Relaxed surfaces of Ni2Si (P63/mmc)

Miller indices refer to the conventional cell with roughly a = 3.9 Å, c = 4.9 Å. A slab's termination, or an adsorbate's site, needn't be the most stable one. Unless it was free, the lattice is the bulk crystal's, which may come from another functional.

A (11-20) slab (16 Ni and 8 Si atoms), relaxed in r2SCAN with the first 12 atoms held:
24
Lattice="4.9262 0 0 0 6.7025 0 0 0 19.7845" pbc="T T F"
Ni 1.232 1.117 8.925
Si 3.695 1.117 8.925
Ni 0 3.351 8.925
Ni 2.463 3.351 8.925
Si 1.232 5.585 8.925
Ni 3.695 5.585 8.925
Ni 0 0 10.86
Ni 2.463 0 10.86
Si 1.232 2.234 10.86
Ni 3.695 2.234 10.86
Ni 1.232 4.468 10.86
Si 3.695 4.468 10.86
Si 1.232 2.059 6.893
Ni 3.695 2.341 6.943
Ni 1.232 4.361 6.943
Si 3.695 4.644 6.893
Ni 0 0 7.124
Ni 2.463 0 7.124
Ni 0 3.351 12.661
Ni 2.463 3.351 12.661
Ni 1.232 1.01 12.842
Ni 3.695 5.693 12.842
Si 3.695 1.293 12.891
Si 1.232 5.41 12.891

A (11-20) slab (16 Ni and 8 Si atoms), relaxed in r2SCAN with the first 12 atoms held:
24
Lattice="4.9262 0 0 0 6.7025 0 0 0 19.7845" pbc="T T F"
Si 1.232 2.059 5.643
Si 3.695 4.644 5.643
Ni 3.695 2.341 5.693
Ni 1.232 4.361 5.693
Ni 0 0 5.874
Ni 2.463 0 5.874
Ni 1.232 1.117 7.675
Si 3.695 1.117 7.675
Ni 0 3.351 7.675
Ni 2.463 3.351 7.675
Si 1.232 5.585 7.675
Ni 3.695 5.585 7.675
Ni 3.695 2.254 9.528
Ni 1.232 4.449 9.528
Ni 0 0 9.618
Ni 2.463 0 9.618
Si 1.232 2.161 9.715
Si 3.695 4.541 9.715
Ni 0 3.351 11.392
Ni 2.463 3.351 11.392
Si 3.695 1.321 11.604
Si 1.232 5.382 11.604
Ni 1.232 0.956 11.664
Ni 3.695 5.747 11.664

A (11-20) slab with H added as an adsorbate (1 H, 32 Ni and 16 Si atoms), relaxed in r2SCAN with the first 24 atoms held:
49
Lattice="4.9262 6.7025 0 -4.9262 6.7025 0 0 0 19.7845" pbc="T T F"
Si 1.232 2.059 5.643
Si -1.232 4.644 5.643
Si 1.232 8.761 5.643
Si -1.232 11.347 5.643
Ni -1.232 2.341 5.693
Ni 1.232 4.361 5.693
Ni -1.232 9.044 5.693
Ni 1.232 11.064 5.693
Ni 0 0 5.874
Ni -2.463 6.703 5.874
Ni 0 6.703 5.874
Ni 2.463 6.703 5.874
Ni -2.463 3.351 7.675
Ni 0 3.351 7.675
Ni 2.463 3.351 7.675
Si -3.695 5.585 7.675
Ni -1.232 5.585 7.675
Si 1.232 5.585 7.675
Ni 3.695 5.585 7.675
Ni -3.695 7.82 7.675
Si -1.232 7.82 7.675
Ni 1.232 7.82 7.675
Si 3.695 7.82 7.675
Ni 0 10.054 7.675
Ni -1.209 2.275 9.525
Ni 1.232 4.437 9.531
Ni -1.254 8.977 9.525
Ni 1.232 11.159 9.519
Ni 0.001 0.014 9.645
Ni -2.464 6.717 9.645
Ni -0.001 6.711 9.612
Ni 2.464 6.711 9.612
Si 1.232 2.161 9.678
Si -1.22 4.555 9.737
Si 1.232 8.872 9.716
Si -1.243 11.258 9.737
Ni 0.014 3.309 11.45
Ni -2.463 3.374 11.384
Ni -2.477 10.012 11.45
Ni 0 10.077 11.384
Si -3.695 5.416 11.586
Si 1.232 5.398 11.579
Si -1.168 8.014 11.574
Si 3.631 8.014 11.574
Ni -1.207 5.753 11.681
Ni 3.67 5.753 11.681
Ni -3.695 7.715 11.687
Ni 1.232 7.657 11.671
H 1.232 2.559 12.409

A (11-20) slab with N added as an adsorbate (1 N, 32 Ni and 16 Si atoms), relaxed in r2SCAN with the first 24 atoms held:
49
Lattice="4.9262 6.7025 0 -4.9262 6.7025 0 0 0 19.7845" pbc="T T F"
Si 1.232 2.059 5.643
Si -1.232 4.644 5.643
Si 1.232 8.761 5.643
Si -1.232 11.347 5.643
Ni -1.232 2.341 5.693
Ni 1.232 4.361 5.693
Ni -1.232 9.044 5.693
Ni 1.232 11.064 5.693
Ni 0 0 5.874
Ni -2.463 6.703 5.874
Ni 0 6.703 5.874
Ni 2.463 6.703 5.874
Ni -2.463 3.351 7.675
Ni 0 3.351 7.675
Ni 2.463 3.351 7.675
Si -3.695 5.585 7.675
Ni -1.232 5.585 7.675
Si 1.232 5.585 7.675
Ni 3.695 5.585 7.675
Ni -3.695 7.82 7.675
Si -1.232 7.82 7.675
Ni 1.232 7.82 7.675
Si 3.695 7.82 7.675
Ni 0 10.054 7.675
Ni -1.229 2.257 9.546
Ni 1.226 4.487 9.544
Ni -1.226 8.918 9.544
Ni 1.229 11.148 9.546
Si 1.22 2.213 9.648
Ni -2.459 6.67 9.56
Ni 0 6.703 9.621
Ni 2.459 6.735 9.56
Si -1.22 11.192 9.648
Ni 0 0 9.665
Si -1.22 4.556 9.728
Si 1.22 8.849 9.728
Ni -0.007 3.298 11.38
Ni -2.463 3.351 11.406
Ni 2.463 3.351 11.367
Ni 0.007 10.107 11.38
Si -3.634 5.46 11.588
Ni 3.35 5.585 11.611
Ni -3.35 7.82 11.611
Si 3.634 7.945 11.588
Si 1.066 5.312 11.675
Ni -1.271 5.824 11.678
Ni 1.271 7.581 11.678
Si -1.066 8.093 11.675
N 0 0 11.922

A (11-20) slab with N added as an adsorbate (1 N, 32 Ni and 16 Si atoms), relaxed in r2SCAN with the first 24 atoms held:
49
Lattice="4.9262 6.7025 0 -4.9262 6.7025 0 0 0 19.7845" pbc="T T F"
Si 1.232 2.059 5.643
Si -1.232 4.644 5.643
Si 1.232 8.761 5.643
Si -1.232 11.347 5.643
Ni -1.232 2.341 5.693
Ni 1.232 4.361 5.693
Ni -1.232 9.044 5.693
Ni 1.232 11.064 5.693
Ni 0 0 5.874
Ni -2.463 6.703 5.874
Ni 0 6.703 5.874
Ni 2.463 6.703 5.874
Ni -2.463 3.351 7.675
Ni 0 3.351 7.675
Ni 2.463 3.351 7.675
Si -3.695 5.585 7.675
Ni -1.232 5.585 7.675
Si 1.232 5.585 7.675
Ni 3.695 5.585 7.675
Ni -3.695 7.82 7.675
Si -1.232 7.82 7.675
Ni 1.232 7.82 7.675
Si 3.695 7.82 7.675
Ni 0 10.054 7.675
Ni 0.005 0.019 9.549
Ni -1.193 2.256 9.536
Ni -2.468 6.722 9.549
Ni -1.27 8.959 9.536
Ni 1.232 4.43 9.554
Si 1.232 8.932 9.626
Ni 1.232 11.212 9.574
Si 1.232 2.117 9.726
Si -1.229 4.528 9.695
Ni -0.011 6.689 9.676
Ni 2.475 6.689 9.676
Si -1.234 11.23 9.695
Ni -0.012 10.004 11.37
Ni 2.475 10.004 11.37
Ni 0.002 3.293 11.455
Si 1.232 5.682 11.497
Ni -2.465 9.996 11.455
Ni -1.468 5.718 11.619
Ni 3.931 5.718 11.619
Ni 1.232 7.858 11.63
Si -1.251 7.96 11.569
Si 3.714 7.96 11.569
Ni -3.695 7.481 11.658
Si -3.695 5.216 11.8
N 1.232 4.236 12.428

A (11-20) slab (32 Ni and 16 Si atoms), relaxed in r2SCAN with the first 24 atoms held:
48
Lattice="4.9262 6.7025 0 -4.9262 6.7025 0 0 0 19.7845" pbc="T T F"
Si 1.232 2.059 5.643
Si -1.232 4.644 5.643
Si 1.232 8.761 5.643
Si -1.232 11.347 5.643
Ni -1.232 2.341 5.693
Ni 1.232 4.361 5.693
Ni -1.232 9.044 5.693
Ni 1.232 11.064 5.693
Ni 0 0 5.874
Ni -2.463 6.703 5.874
Ni 0 6.703 5.874
Ni 2.463 6.703 5.874
Ni -2.463 3.351 7.675
Ni 0 3.351 7.675
Ni 2.463 3.351 7.675
Si -3.695 5.585 7.675
Ni -1.232 5.585 7.675
Si 1.232 5.585 7.675
Ni 3.695 5.585 7.675
Ni -3.695 7.82 7.675
Si -1.232 7.82 7.675
Ni 1.232 7.82 7.675
Si 3.695 7.82 7.675
Ni 0 10.054 7.675
Ni -1.232 2.257 9.524
Ni 1.233 4.448 9.527
Ni -1.233 8.957 9.527
Ni 1.232 11.148 9.524
Ni 0 0 9.625
Ni -2.462 6.702 9.61
Ni 0 6.703 9.617
Ni 2.462 6.703 9.61
Si 1.228 2.163 9.712
Si -1.23 4.544 9.718
Si 1.23 8.861 9.718
Si -1.228 11.242 9.712
Ni 0.001 3.348 11.39
Ni -2.463 3.351 11.387
Ni 2.463 3.351 11.39
Ni -0.001 10.057 11.39
Si -3.696 5.386 11.596
Si 1.226 5.379 11.604
Si -1.226 8.026 11.604
Si 3.696 8.019 11.596
Ni 3.676 5.743 11.658
Ni -1.235 5.751 11.665
Ni -3.676 7.662 11.658
Ni 1.235 7.654 11.665

A (11-20) slab (32 Ni and 16 Si atoms), relaxed in HSE06+D4 with the first 24 atoms held:
48
Lattice="4.9262 6.7025 0 -4.9262 6.7025 0 0 0 19.7845" pbc="T T F"
Si 1.232 2.059 5.643
Si -1.232 4.644 5.643
Si 1.232 8.761 5.643
Si -1.232 11.347 5.643
Ni -1.232 2.341 5.693
Ni 1.232 4.361 5.693
Ni -1.232 9.044 5.693
Ni 1.232 11.064 5.693
Ni 0 0 5.874
Ni -2.463 6.703 5.874
Ni 0 6.703 5.874
Ni 2.463 6.703 5.874
Ni -2.463 3.351 7.675
Ni 0 3.351 7.675
Ni 2.463 3.351 7.675
Si -3.695 5.585 7.675
Ni -1.232 5.585 7.675
Si 1.232 5.585 7.675
Ni 3.695 5.585 7.675
Ni -3.695 7.82 7.675
Si -1.232 7.82 7.675
Ni 1.232 7.82 7.675
Si 3.695 7.82 7.675
Ni 0 10.054 7.675
Ni -1.232 2.259 9.486
Ni 1.232 4.443 9.486
Ni -1.232 8.962 9.486
Ni 1.232 11.146 9.486
Ni 0 0 9.58
Ni -2.463 6.703 9.58
Ni 0 6.703 9.58
Ni 2.463 6.703 9.58
Si 1.232 2.165 9.685
Si -1.232 4.538 9.685
Si 1.232 8.867 9.685
Si -1.232 11.24 9.685
Ni -2.463 3.351 11.335
Ni 0 3.351 11.335
Ni 2.463 3.351 11.335
Ni 0 10.054 11.335
Si -3.695 5.4 11.495
Si 1.232 5.4 11.495
Si -1.232 8.005 11.495
Si 3.695 8.005 11.495
Ni -1.232 5.76 11.618
Ni 3.695 5.76 11.618
Ni -3.695 7.645 11.618
Ni 1.232 7.645 11.618

A (11-20) slab with H added as an adsorbate (1 H, 32 Ni and 16 Si atoms), relaxed in HSE06+D4 with the first 24 atoms held:
49
Lattice="4.9262 6.7025 0 -4.9262 6.7025 0 0 0 19.7845" pbc="T T F"
Si 1.232 2.059 5.643
Si -1.232 4.644 5.643
Si 1.232 8.761 5.643
Si -1.232 11.347 5.643
Ni -1.232 2.341 5.693
Ni 1.232 4.361 5.693
Ni -1.232 9.044 5.693
Ni 1.232 11.064 5.693
Ni 0 0 5.874
Ni -2.463 6.703 5.874
Ni 0 6.703 5.874
Ni 2.463 6.703 5.874
Ni -2.463 3.351 7.675
Ni 0 3.351 7.675
Ni 2.463 3.351 7.675
Si -3.695 5.585 7.675
Ni -1.232 5.585 7.675
Si 1.232 5.585 7.675
Ni 3.695 5.585 7.675
Ni -3.695 7.82 7.675
Si -1.232 7.82 7.675
Ni 1.232 7.82 7.675
Si 3.695 7.82 7.675
Ni 0 10.054 7.675
Ni -1.196 2.275 9.486
Ni 1.232 4.437 9.497
Ni -1.267 8.978 9.486
Ni 1.232 11.158 9.479
Ni 0 0.015 9.606
Si 1.232 2.166 9.641
Ni -2.463 6.717 9.606
Ni 0 6.71 9.572
Ni 2.463 6.71 9.572
Si -1.226 4.547 9.702
Si 1.232 8.881 9.679
Si -1.237 11.249 9.702
Ni -2.463 3.367 11.32
Ni 0 10.07 11.32
Ni 0.014 3.31 11.394
Ni -2.477 10.013 11.394
Si -3.695 5.426 11.483
Si 1.232 5.412 11.489
Si -1.173 8.002 11.477
Si 3.636 8.002 11.477
Ni -1.196 5.765 11.628
Ni 3.659 5.765 11.628
Ni 1.232 7.649 11.623
Ni -3.695 7.703 11.634
H 1.232 2.57 12.312

A (11-20) slab with N added as an adsorbate (1 N, 32 Ni and 16 Si atoms), relaxed in HSE06+D4 with the first 24 atoms held:
49
Lattice="4.9262 6.7025 0 -4.9262 6.7025 0 0 0 19.7845" pbc="T T F"
Si 1.232 2.059 5.643
Si -1.232 4.644 5.643
Si 1.232 8.761 5.643
Si -1.232 11.347 5.643
Ni -1.232 2.341 5.693
Ni 1.232 4.361 5.693
Ni -1.232 9.044 5.693
Ni 1.232 11.064 5.693
Ni 0 0 5.874
Ni -2.463 6.703 5.874
Ni 0 6.703 5.874
Ni 2.463 6.703 5.874
Ni -2.463 3.351 7.675
Ni 0 3.351 7.675
Ni 2.463 3.351 7.675
Si -3.695 5.585 7.675
Ni -1.232 5.585 7.675
Si 1.232 5.585 7.675
Ni 3.695 5.585 7.675
Ni -3.695 7.82 7.675
Si -1.232 7.82 7.675
Ni 1.232 7.82 7.675
Si 3.695 7.82 7.675
Ni 0 10.054 7.675
Ni 0.007 0.019 9.535
Ni -1.189 2.259 9.501
Ni 1.232 4.433 9.526
Ni -2.47 6.722 9.535
Ni -1.274 8.962 9.501
Ni 1.232 11.194 9.512
Ni -0.007 6.693 9.626
Ni 2.47 6.693 9.626
Si 1.232 8.936 9.597
Si 1.232 2.135 9.667
Si -1.237 4.523 9.657
Si -1.226 11.226 9.657
Ni -0.011 10.021 11.308
Ni 2.474 10.021 11.308
Ni -0.002 3.301 11.405
Si 1.232 5.724 11.406
Ni -2.461 10.003 11.405
Si -1.234 7.943 11.465
Si 3.697 7.943 11.465
Si -3.695 5.293 11.613
Ni -1.428 5.718 11.584
Ni 3.891 5.718 11.584
Ni -3.695 7.542 11.621
Ni 1.232 7.871 11.603
N 1.232 4.271 12.293

A (11-20) slab with N added as an adsorbate (1 N, 32 Ni and 16 Si atoms), relaxed in HSE06+D4 with the first 24 atoms held:
49
Lattice="4.9262 6.7025 0 -4.9262 6.7025 0 0 0 19.7845" pbc="T T F"
Si 1.232 2.059 5.643
Si -1.232 4.644 5.643
Si 1.232 8.761 5.643
Si -1.232 11.347 5.643
Ni -1.232 2.341 5.693
Ni 1.232 4.361 5.693
Ni -1.232 9.044 5.693
Ni 1.232 11.064 5.693
Ni 0 0 5.874
Ni -2.463 6.703 5.874
Ni 0 6.703 5.874
Ni 2.463 6.703 5.874
Ni -2.463 3.351 7.675
Ni 0 3.351 7.675
Ni 2.463 3.351 7.675
Si -3.695 5.585 7.675
Ni -1.232 5.585 7.675
Si 1.232 5.585 7.675
Ni 3.695 5.585 7.675
Ni -3.695 7.82 7.675
Si -1.232 7.82 7.675
Ni 1.232 7.82 7.675
Si 3.695 7.82 7.675
Ni 0 10.054 7.675
Ni -1.23 2.263 9.507
Ni 1.238 4.484 9.502
Ni -2.459 6.673 9.544
Ni 2.459 6.732 9.544
Ni -1.238 8.921 9.502
Ni 1.23 11.142 9.507
Ni 0 0 9.635
Si 1.216 2.23 9.606
Ni 0 6.703 9.585
Si -1.216 11.175 9.606
Si -1.221 4.552 9.689
Si 1.221 8.853 9.689
Ni 0 3.323 11.318
Ni -2.463 3.351 11.347
Ni 2.463 3.351 11.333
Ni 0 10.082 11.318
Si -3.624 5.477 11.49
Si 3.624 7.928 11.49
Si 1.081 5.343 11.556
Ni 3.392 5.55 11.573
Ni -1.261 5.822 11.639
Ni 1.261 7.583 11.639
Ni -3.392 7.855 11.573
Si -1.081 8.062 11.556
N 0 0 11.767
